Relaxed structures: Fm-3m MgO(100) on Fm-3m NaBr(100)

10 cells of MgO(100) on 5 of NaBr(100), with [021] along [01-3]; the film is strained by −0.5% and −0.5% in the plane and +0.5% along its normal. The learned potential PET-MAD placed the film on the substrate, for up to three pairs of terminations. DFT then relaxed up to 6 Å on each side of the interface, with the rest of the substrate held and the rest of the film rigid, and the same atoms of each slab alone.

The interface (35 Br, 90 Mg, 35 Na and 90 O atoms), relaxed in r2SCAN+rVV10:
250
Lattice="4.165 8.3299 0 -8.3299 4.165 0 0 0 51.2" pbc="T T F"
Br -2.081 2.077 6.746
Br -6.246 6.242 6.746
Br -2.081 6.242 6.746
Br 2.084 6.242 6.746
Br -2.081 10.407 6.746
Na -4.162 4.162 6.875
Na 0.003 4.162 6.875
Na -4.162 8.327 6.875
Na 0.003 8.327 6.875
Na -4.162 12.492 6.875
Na -2.074 2.085 9.736
Na -6.239 6.25 9.736
Na -2.074 6.25 9.736
Na 2.091 6.25 9.736
Na -2.074 10.415 9.736
Br -4.165 4.162 9.774
Br 0 4.162 9.774
Br -4.165 8.327 9.774
Br 0 8.327 9.774
Br -4.165 12.492 9.774
Na 0 0 12.706
Br -2.083 2.083 12.706
Na -4.165 4.165 12.706
Na 0 4.165 12.706
Br -6.247 6.247 12.706
Br -2.083 6.247 12.706
Br 2.083 6.247 12.706
Na -4.165 8.33 12.706
Na 0 8.33 12.706
Br -2.083 10.412 12.706
Br 0 0 15.652
Na -2.083 2.083 15.652
Br -4.165 4.165 15.652
Br 0 4.165 15.652
Na -6.247 6.247 15.652
Na -2.083 6.247 15.652
Na 2.083 6.247 15.652
Br -4.165 8.33 15.652
Br 0 8.33 15.652
Na -2.083 10.412 15.652
Na 0 0 18.596
Br -2.083 2.083 18.596
Na -4.165 4.165 18.596
Na 0 4.165 18.596
Br -6.247 6.247 18.596
Br -2.083 6.247 18.596
Br 2.083 6.247 18.596
Na -4.165 8.33 18.596
Na 0 8.33 18.596
Br -2.083 10.412 18.596
Na -2.087 2.08 21.538
Br -8.313 4.17 21.531
Br -4.188 4.153 21.542
Br -0.009 4.178 21.537
Na -2.113 6.249 21.545
Na 2.112 6.228 21.547
Na -6.236 6.273 21.545
Br 0.007 8.303 21.535
Na -2.093 10.379 21.547
Br -4.162 8.324 21.588
Na -4.208 4.187 24.44
Na 0.02 4.193 24.425
Na -0.028 8.278 24.414
Na -4.128 12.469 24.404
Br -2.09 2.079 24.459
Br -2.118 6.233 24.519
Br 2.121 6.231 24.515
Br -6.247 6.279 24.517
Br -2.084 10.369 24.517
Na -4.157 8.308 24.777
O -4.128 8.233 27.424
O 1.265 4.468 27.588
O -1.611 4.873 27.645
O -4.53 5.287 27.574
Mg -2.85 6.542 27.558
Mg -5.816 6.953 27.561
O -1.187 7.828 27.589
Mg -2.439 9.506 27.577
Mg -5.403 9.919 27.581
O -3.725 11.165 27.601
O -2.042 1.977 27.734
Mg -0.391 3.207 27.712
Mg -3.27 3.629 27.709
Mg -6.211 4.059 27.659
O -7.482 5.711 27.652
Mg 0.04 6.149 27.66
O 1.691 7.419 27.665
Mg 3.349 8.656 27.725
Mg 0.471 9.082 27.723
O -0.771 10.739 27.657
Mg 1.296 4.475 29.726
Mg -1.625 4.904 29.749
Mg -4.538 5.321 29.722
O -2.881 6.575 29.708
O -5.778 6.981 29.709
Mg -1.22 7.815 29.727
Mg -4.127 8.227 29.7
O -2.474 9.473 29.715
O -5.373 9.879 29.717
Mg -3.713 11.134 29.731
Mg -2.043 1.981 29.791
O -0.367 3.231 29.779
O -3.293 3.658 29.778
O -6.207 4.064 29.751
Mg -7.45 5.726 29.752
O 0.037 6.145 29.751
Mg 1.702 7.388 29.757
O 3.373 8.634 29.786
O 0.445 9.06 29.785
Mg -0.801 10.73 29.753
O 1.295 4.479 31.85
O -4.542 5.319 31.849
Mg -2.88 6.566 31.846
Mg -5.787 6.981 31.846
O -4.126 8.227 31.842
Mg -2.465 9.474 31.847
Mg -5.373 9.888 31.847
O -2.043 1.981 31.869
Mg -0.372 3.233 31.858
Mg -3.296 3.653 31.858
Mg -6.208 4.063 31.852
O -1.628 4.903 31.856
O -7.451 5.73 31.857
Mg 0.038 6.145 31.852
O 1.705 7.388 31.858
O -1.218 7.81 31.85
Mg 3.375 8.639 31.86
Mg 0.449 9.058 31.86
O -0.801 10.726 31.857
O -3.709 11.136 31.851
Mg -2.043 1.98 33.96
O -0.378 3.23 33.96
O -3.293 3.646 33.96
O -6.209 4.063 33.96
Mg 1.288 4.479 33.96
Mg -1.627 4.896 33.96
Mg -4.543 5.312 33.96
Mg -7.458 5.729 33.96
O 0.039 6.145 33.96
O -2.877 6.562 33.96
O -5.792 6.978 33.96
Mg 1.705 7.395 33.96
Mg -1.21 7.811 33.96
Mg -4.126 8.228 33.96
O 3.371 8.644 33.96
O 0.455 9.061 33.96
O -2.46 9.477 33.96
O -5.375 9.894 33.96
Mg -0.794 10.727 33.96
Mg -3.709 11.143 33.96
O -2.043 1.98 36.063
Mg -0.378 3.23 36.063
Mg -3.293 3.646 36.063
Mg -6.209 4.063 36.063
O 1.288 4.479 36.063
O -1.627 4.896 36.063
O -4.543 5.312 36.063
O -7.458 5.729 36.063
Mg 0.039 6.145 36.063
Mg -2.877 6.562 36.063
Mg -5.792 6.978 36.063
O 1.705 7.395 36.063
O -1.21 7.811 36.063
O -4.126 8.228 36.063
Mg 3.371 8.644 36.063
Mg 0.455 9.061 36.063
Mg -2.46 9.477 36.063
Mg -5.375 9.894 36.063
O -0.794 10.727 36.063
O -3.709 11.143 36.063
Mg -2.043 1.98 38.166
O -0.378 3.23 38.166
O -3.293 3.646 38.166
O -6.209 4.063 38.166
Mg 1.288 4.479 38.166
Mg -1.627 4.896 38.166
Mg -4.543 5.312 38.166
Mg -7.458 5.729 38.166
O 0.039 6.145 38.166
O -2.877 6.562 38.166
O -5.792 6.978 38.166
Mg 1.705 7.395 38.166
Mg -1.21 7.811 38.166
Mg -4.126 8.228 38.166
O 3.371 8.644 38.166
O 0.455 9.061 38.166
O -2.46 9.477 38.166
O -5.375 9.894 38.166
Mg -0.794 10.727 38.166
Mg -3.709 11.143 38.166
O -2.045 1.98 40.254
Mg -0.379 3.23 40.272
Mg -3.295 3.646 40.272
Mg -6.21 4.063 40.272
O 1.287 4.479 40.254
O -1.629 4.896 40.254
O -4.544 5.312 40.254
O -7.46 5.729 40.254
Mg 0.037 6.145 40.272
Mg -2.878 6.562 40.272
Mg -5.794 6.978 40.272
O 1.703 7.394 40.254
O -1.212 7.811 40.254
O -4.128 8.227 40.254
Mg 3.369 8.644 40.272
Mg 0.454 9.06 40.272
Mg -2.462 9.477 40.272
Mg -5.377 9.893 40.272
O -0.796 10.726 40.254
O -3.711 11.143 40.254
Mg -2.046 1.98 42.372
O -0.381 3.229 42.352
O -3.296 3.646 42.352
O -6.212 4.062 42.352
Mg 1.286 4.479 42.372
Mg -1.63 4.896 42.372
Mg -4.545 5.312 42.372
Mg -7.46 5.729 42.372
O 0.036 6.145 42.352
O -2.88 6.561 42.352
O -5.795 6.978 42.352
Mg 1.703 7.395 42.372
Mg -1.213 7.811 42.372
Mg -4.128 8.228 42.372
O 3.368 8.644 42.352
O 0.452 9.06 42.352
O -2.463 9.477 42.352
O -5.379 9.893 42.352
Mg -0.797 10.727 42.372
Mg -3.712 11.143 42.372
O -2.046 1.98 44.48
Mg -0.38 3.23 44.465
Mg -3.296 3.646 44.465
Mg -6.211 4.063 44.465
O 1.286 4.479 44.48
O -1.63 4.896 44.48
O -4.545 5.312 44.48
O -7.46 5.729 44.48
Mg 0.036 6.145 44.465
Mg -2.879 6.562 44.465
Mg -5.795 6.978 44.465
O 1.702 7.395 44.48
O -1.213 7.811 44.48
O -4.128 8.228 44.48
Mg 3.368 8.644 44.465
Mg 0.453 9.061 44.465
Mg -2.463 9.477 44.465
Mg -5.378 9.894 44.465
O -0.796 10.727 44.48
O -3.712 11.143 44.48

The strained slab of Fm-3m MgO(100) alone (90 Mg and 90 O atoms), relaxed in r2SCAN+rVV10:
180
Lattice="4.165 8.3299 0 -8.3299 4.165 0 0 0 30.24" pbc="T T F"
O -2.041 1.98 6.673
Mg -0.375 3.229 6.713
Mg -3.291 3.646 6.713
Mg -6.206 4.062 6.713
O 1.291 4.479 6.673
O -1.625 4.895 6.673
O -4.54 5.312 6.673
O -7.456 5.728 6.673
Mg 0.041 6.144 6.713
Mg -2.874 6.561 6.713
Mg -5.79 6.978 6.713
O 1.707 7.394 6.673
O -1.208 7.81 6.673
O -4.124 8.227 6.673
Mg 3.373 8.643 6.713
Mg 0.458 9.06 6.713
Mg -2.458 9.476 6.713
Mg -5.373 9.893 6.713
O -0.792 10.726 6.673
O -3.707 11.143 6.673
Mg -2.041 1.98 8.799
O -0.375 3.229 8.806
O -3.291 3.646 8.806
O -6.206 4.062 8.806
Mg 1.291 4.479 8.799
Mg -1.625 4.895 8.799
Mg -4.54 5.311 8.799
Mg -7.455 5.728 8.799
O 0.041 6.144 8.806
O -2.874 6.561 8.806
O -5.79 6.978 8.806
Mg 1.707 7.394 8.799
Mg -1.208 7.811 8.799
Mg -4.124 8.227 8.799
O 3.373 8.643 8.806
O 0.458 9.06 8.806
O -2.458 9.476 8.806
O -5.373 9.893 8.806
Mg -0.792 10.726 8.799
Mg -3.707 11.142 8.799
O -2.041 1.98 10.91
Mg -0.375 3.229 10.91
Mg -3.29 3.646 10.91
Mg -6.206 4.062 10.91
O 1.291 4.478 10.91
O -1.624 4.895 10.91
O -4.54 5.311 10.91
O -7.455 5.728 10.91
Mg 0.042 6.144 10.91
Mg -2.874 6.561 10.91
Mg -5.789 6.978 10.91
O 1.708 7.394 10.91
O -1.208 7.81 10.91
O -4.123 8.227 10.91
Mg 3.373 8.643 10.91
Mg 0.458 9.06 10.91
Mg -2.458 9.476 10.91
Mg -5.373 9.893 10.91
O -0.791 10.726 10.91
O -3.707 11.142 10.91
Mg -2.041 1.98 13.017
O -0.375 3.229 13.017
O -3.29 3.646 13.017
O -6.206 4.062 13.017
Mg 1.291 4.479 13.017
Mg -1.624 4.895 13.017
Mg -4.54 5.311 13.017
Mg -7.455 5.728 13.017
O 0.042 6.144 13.017
O -2.874 6.561 13.017
O -5.789 6.977 13.017
Mg 1.708 7.394 13.017
Mg -1.208 7.81 13.017
Mg -4.123 8.227 13.017
O 3.374 8.643 13.017
O 0.458 9.06 13.017
O -2.457 9.476 13.017
O -5.373 9.893 13.017
Mg -0.791 10.726 13.017
Mg -3.707 11.142 13.017
O -2.041 1.98 15.12
Mg -0.375 3.229 15.12
Mg -3.29 3.646 15.12
Mg -6.206 4.062 15.12
O 1.291 4.479 15.12
O -1.624 4.895 15.12
O -4.54 5.311 15.12
O -7.455 5.728 15.12
Mg 0.042 6.144 15.12
Mg -2.874 6.561 15.12
Mg -5.789 6.977 15.12
O 1.708 7.394 15.12
O -1.208 7.81 15.12
O -4.123 8.227 15.12
Mg 3.374 8.643 15.12
Mg 0.458 9.06 15.12
Mg -2.457 9.476 15.12
Mg -5.373 9.893 15.12
O -0.791 10.726 15.12
O -3.707 11.142 15.12
Mg -2.041 1.98 17.223
O -0.375 3.229 17.223
O -3.29 3.646 17.223
O -6.206 4.062 17.223
Mg 1.291 4.479 17.223
Mg -1.624 4.895 17.223
Mg -4.54 5.311 17.223
Mg -7.455 5.728 17.223
O 0.042 6.144 17.223
O -2.874 6.561 17.223
O -5.789 6.977 17.223
Mg 1.708 7.394 17.223
Mg -1.208 7.81 17.223
Mg -4.123 8.227 17.223
O 3.374 8.643 17.223
O 0.458 9.06 17.223
O -2.457 9.476 17.223
O -5.373 9.893 17.223
Mg -0.791 10.726 17.223
Mg -3.707 11.142 17.223
O -2.043 1.979 19.311
Mg -0.377 3.229 19.329
Mg -3.292 3.645 19.329
Mg -6.207 4.062 19.329
O 1.289 4.478 19.311
O -1.626 4.895 19.311
O -4.542 5.311 19.311
O -7.457 5.728 19.311
Mg 0.04 6.144 19.329
Mg -2.876 6.561 19.329
Mg -5.791 6.977 19.329
O 1.706 7.394 19.311
O -1.21 7.81 19.311
O -4.125 8.227 19.311
Mg 3.372 8.643 19.329
Mg 0.456 9.06 19.329
Mg -2.459 9.476 19.329
Mg -5.375 9.893 19.329
O -0.793 10.726 19.311
O -3.709 11.142 19.311
Mg -2.043 1.98 21.428
O -0.378 3.229 21.409
O -3.293 3.645 21.409
O -6.209 4.062 21.409
Mg 1.289 4.479 21.428
Mg -1.627 4.895 21.428
Mg -4.542 5.311 21.428
Mg -7.458 5.728 21.428
O 0.039 6.144 21.409
O -2.877 6.561 21.409
O -5.792 6.977 21.409
Mg 1.705 7.394 21.428
Mg -1.21 7.81 21.428
Mg -4.126 8.227 21.428
O 3.371 8.643 21.409
O 0.455 9.06 21.409
O -2.46 9.476 21.409
O -5.376 9.893 21.409
Mg -0.794 10.726 21.428
Mg -3.709 11.142 21.428
O -2.043 1.98 23.536
Mg -0.377 3.229 23.521
Mg -3.293 3.646 23.521
Mg -6.208 4.062 23.521
O 1.289 4.478 23.536
O -1.627 4.895 23.536
O -4.542 5.311 23.536
O -7.458 5.728 23.536
Mg 0.039 6.144 23.521
Mg -2.877 6.561 23.521
Mg -5.792 6.977 23.521
O 1.705 7.394 23.536
O -1.21 7.81 23.536
O -4.126 8.227 23.536
Mg 3.371 8.643 23.521
Mg 0.456 9.06 23.521
Mg -2.46 9.476 23.521
Mg -5.375 9.893 23.521
O -0.794 10.726 23.536
O -3.709 11.142 23.536
